Relaxed structures from a DFT study of As on B's site in BAs (F-43m)

They can include metastable forms, forms that only their symmetry keeps from distorting, and reference structures, such as a clean host or a free molecule. Many lattices were held, and may come from another functional. Learned potentials proposed many of the starting structures, and made any amorphous part.

A supercell with the defect (109 As and 107 B atoms, charge +2), relaxed in r2SCAN:
216
Lattice="0 14.3535 0 -14.3535 0 0 0 0 14.3535" pbc="T T T"
B -9.557 0.001 0
B -4.796 0 0
B -7.176 2.396 0
B -2.436 2.436 0.016
B -4.8 4.8 0.005
B 0 4.796 0
B -11.958 7.177 0
B -7.177 7.177 -0.001
B -2.396 7.177 0
B -9.554 9.554 0.005
B 0 9.557 0
B -11.918 11.918 0.016
B -7.177 11.958 0
As -0.003 14.35 0.003
As -8.367 1.198 1.198
As -3.607 1.196 1.197
As -10.734 3.619 1.205
As -5.985 3.592 1.198
As -1.197 3.607 1.197
As -13.156 5.987 1.198
As -8.367 5.987 1.199
As -3.592 5.984 1.198
As -10.762 8.369 1.198
As -5.988 8.366 1.199
As -1.199 8.366 1.199
As -13.158 10.746 1.197
As -3.621 10.732 1.206
As -8.369 10.761 1.198
As -10.747 13.157 1.197
As -5.988 13.155 1.199
As -12.995 1.359 1.355
As -1.362 12.992 1.362
B -7.177 0 2.396
B -2.437 0.016 2.437
B -9.558 2.396 2.396
B -4.79 2.398 2.398
B -0.016 2.436 2.436
B -11.957 4.796 2.396
B -7.176 4.787 2.395
B -2.398 4.79 2.398
B -9.566 7.178 2.395
B -4.788 7.176 2.395
B 0 7.177 2.396
B -11.956 9.563 2.398
B -7.178 9.566 2.395
B -2.397 9.557 2.397
B -14.338 11.916 2.437
B -9.563 11.956 2.398
B -4.797 11.957 2.397
B -11.918 14.338 2.436
As -10.735 1.204 3.619
As -5.985 1.197 3.592
As -1.197 1.196 3.607
As -13.149 3.619 3.619
As -8.369 3.594 3.594
As -3.591 3.59 3.591
As -10.76 5.985 3.594
As -5.982 5.981 3.591
As -1.198 5.984 3.592
As -13.156 8.368 3.592
As -8.373 8.372 3.591
As -3.595 8.367 3.595
As -1.206 10.732 3.621
As -10.763 10.762 3.591
As -5.987 10.759 3.595
As -3.621 13.147 3.621
As -13.158 13.157 3.607
As -8.369 13.156 3.592
B -4.801 0.006 4.801
B 0 0 4.796
B -11.957 2.396 4.795
B -7.176 2.395 4.787
B -2.398 2.398 4.79
B -9.567 4.787 4.786
B -4.786 4.786 4.786
B -0.005 4.8 4.8
B -11.958 7.177 4.788
B -7.177 7.177 4.786
B -2.395 7.176 4.788
B -14.348 9.553 4.801
B -9.567 9.567 4.786
B -4.787 9.567 4.787
B -11.956 11.956 4.79
B -7.178 11.958 4.788
B -2.397 11.957 4.797
B -9.554 14.348 4.8
As -13.156 1.198 5.987
As -8.367 1.198 5.987
As -3.592 1.197 5.985
As -10.76 3.594 5.985
As -5.982 3.59 5.982
As -1.198 3.592 5.985
As -13.156 5.987 5.987
As -8.372 5.982 5.983
As -3.591 5.981 5.982
As -10.763 8.372 5.982
As -5.983 8.371 5.983
As -1.199 8.366 5.988
As -13.157 10.761 5.985
As -8.373 10.762 5.982
As -3.595 10.759 5.987
As -10.762 13.156 5.985
As -5.988 13.154 5.988
As -1.199 13.155 5.988
B -11.958 0 7.176
B -7.177 0.001 7.177
B -2.396 0 7.177
B -9.565 2.396 7.177
B -4.788 2.395 7.176
B 0 2.396 7.176
B -11.958 4.788 7.177
B -7.176 4.786 7.176
B -2.395 4.788 7.176
B -9.567 7.177 7.176
B -4.786 7.177 7.177
B 0.001 7.177 7.177
B -11.958 9.566 7.176
B -7.177 9.568 7.177
B -2.395 9.566 7.178
B -9.566 11.959 7.176
B -4.788 11.958 7.178
B 0 11.958 7.177
As -10.761 1.198 8.368
As -5.987 1.198 8.367
As -1.198 1.198 8.367
As -13.156 3.592 8.368
As -8.372 3.591 8.372
As -3.594 3.593 8.369
As -10.763 5.982 8.372
As -5.983 5.982 8.372
As -1.199 5.987 8.367
As -13.156 8.367 8.367
As -8.372 8.371 8.372
As -3.591 8.372 8.373
As -10.76 10.759 8.368
As -5.982 10.762 8.373
As -1.198 10.761 8.369
As -13.156 13.155 8.367
As -8.367 13.155 8.367
As -3.592 13.156 8.369
B -9.553 0.007 9.553
B 0 0.001 9.557
B -11.954 2.399 9.562
B -7.177 2.396 9.565
B -2.396 2.396 9.558
B -14.347 4.8 9.553
B -9.566 4.787 9.566
B -4.786 4.787 9.567
B -11.958 7.177 9.565
B -7.176 7.177 9.567
B -2.395 7.178 9.566
B -9.567 9.567 9.567
B -4.786 9.567 9.567
B -0.005 9.554 9.554
B -11.957 11.958 9.558
B -7.176 11.959 9.566
B -2.398 11.956 9.563
B -4.8 14.348 9.554
As -13.156 1.197 10.745
As -3.619 1.204 10.735
As -1.205 3.619 10.734
As -13.149 10.734 10.734
As -10.734 13.149 10.734
As -1.197 13.157 10.747
As -8.368 1.198 10.761
As -10.762 3.591 10.762
As -5.985 3.594 10.76
As -13.156 5.985 10.761
As -8.372 5.982 10.763
As -3.594 5.985 10.76
As -10.76 8.368 10.76
As -5.982 8.372 10.763
As -1.198 8.369 10.762
As -8.368 10.76 10.76
As -3.591 10.762 10.763
As -5.985 13.156 10.762
B -11.917 0.019 11.917
B -14.334 2.437 11.917
B -0.016 11.918 11.918
B -2.436 14.337 11.918
B -7.176 0 11.958
B -9.562 2.399 11.954
B -4.795 2.396 11.957
B -11.954 4.792 11.954
B -7.177 4.788 11.958
B -2.396 4.796 11.958
B -9.565 7.177 11.958
B -4.787 7.177 11.958
B 0 7.177 11.958
B -11.958 9.558 11.957
B -7.176 9.566 11.958
B -2.398 9.563 11.956
B -9.558 11.958 11.957
B -4.79 11.956 11.956
As -1.355 1.359 12.995
As -12.995 12.998 12.995
As -3.619 3.619 13.149
As -10.735 10.734 13.149
As -10.745 1.198 13.156
As -5.987 1.198 13.156
As -13.156 3.608 13.156
As -8.368 3.592 13.156
As -10.761 5.985 13.156
As -5.987 5.987 13.156
As -1.198 5.987 13.156
As -13.156 8.366 13.156
As -8.367 8.367 13.156
As -3.592 8.368 13.156
As -1.197 10.746 13.158
As -5.985 10.761 13.157
As -8.367 13.155 13.156
As -3.607 13.157 13.158
B -11.917 2.437 14.334
B -9.553 4.8 14.347
B -4.801 9.553 14.348
B -2.437 11.916 14.338
